Relaxed surfaces of CsHg2 (Imma)

Miller indices refer to the conventional cell with roughly a = 8.7 Å, b = 5.4 Å, c = 9.0 Å. A slab's termination, or an adsorbate's site, needn't be the most stable one. Unless it was free, the lattice is the bulk crystal's, which may come from another functional.

A (101) slab with H added as an adsorbate (4 Cs, 1 H and 8 Hg atoms), relaxed in r2SCAN with the first 8 atoms held:
13
Lattice="5.6421 0 0 2.821 6.3898 0 0 0 26.6747" pbc="T T F"
Cs 7.053 4.799 6.744
Hg 1.411 0.982 7.408
Hg 4.232 2.088 8.205
Hg 4.232 5.047 9.448
Hg 7.053 6.224 10.442
Cs 1.411 2.445 10.9
Cs 4.232 5.164 13.275
Hg 4.232 1.386 13.733
Hg 1.411 2.649 14.684
Hg 7.053 5.556 15.911
H 1.41 2.069 16.675
Hg 1.411 0.009 17.04
Cs 4.232 2.68 17.49

A (101) slab with OH added as an adsorbate (4 Cs, 1 H, 8 Hg and 1 O atoms), relaxed in r2SCAN with the first 8 atoms held:
14
Lattice="5.6421 0 0 2.821 6.3898 0 0 0 26.6747" pbc="T T F"
Cs 7.053 4.799 6.744
Hg 1.411 0.982 7.408
Hg 4.232 2.088 8.205
Hg 4.232 5.047 9.448
Hg 7.053 6.224 10.442
Cs 1.411 2.445 10.9
Cs 4.232 5.164 13.275
Hg 4.232 1.386 13.733
Hg 1.411 2.46 14.921
Hg 7.053 5.503 15.725
Hg 4.232 6.034 16.959
O 1.411 2.631 17.48
H 7.053 3.596 17.541
Cs 4.232 2.191 18.022

A (101) slab with OH added as an adsorbate (4 Cs, 1 H, 8 Hg and 1 O atoms), relaxed in r2SCAN with the first 8 atoms held:
14
Lattice="5.6421 0 0 2.821 6.3898 0 0 0 26.6747" pbc="T T F"
Cs 7.053 4.799 6.744
Hg 1.411 0.982 7.408
Hg 4.232 2.088 8.205
Hg 4.232 5.047 9.448
Hg 7.053 6.224 10.442
Cs 1.411 2.445 10.9
Cs 4.232 5.164 13.275
Hg 4.232 1.386 13.733
Hg 1.408 2.68 14.553
Hg 7.072 5.481 15.977
Hg 1.432 0.452 16.601
Cs 4.247 3.013 17.804
O 1.426 2.152 18.364
H 1.424 1.636 19.178

A (101) slab (4 Cs and 8 Hg atoms), relaxed in r2SCAN with the first 8 atoms held:
12
Lattice="5.6421 0 0 2.821 6.3898 0 0 0 26.6747" pbc="T T F"
Cs 7.053 4.799 6.744
Hg 1.411 0.982 7.408
Hg 4.232 2.088 8.205
Hg 4.232 5.047 9.448
Hg 7.053 6.224 10.442
Cs 1.411 2.445 10.9
Cs 4.232 5.164 13.275
Hg 4.232 1.386 13.733
Hg 1.411 2.563 14.726
Hg 7.054 5.532 15.978
Hg 1.412 0.255 16.796
Cs 4.233 2.83 17.439
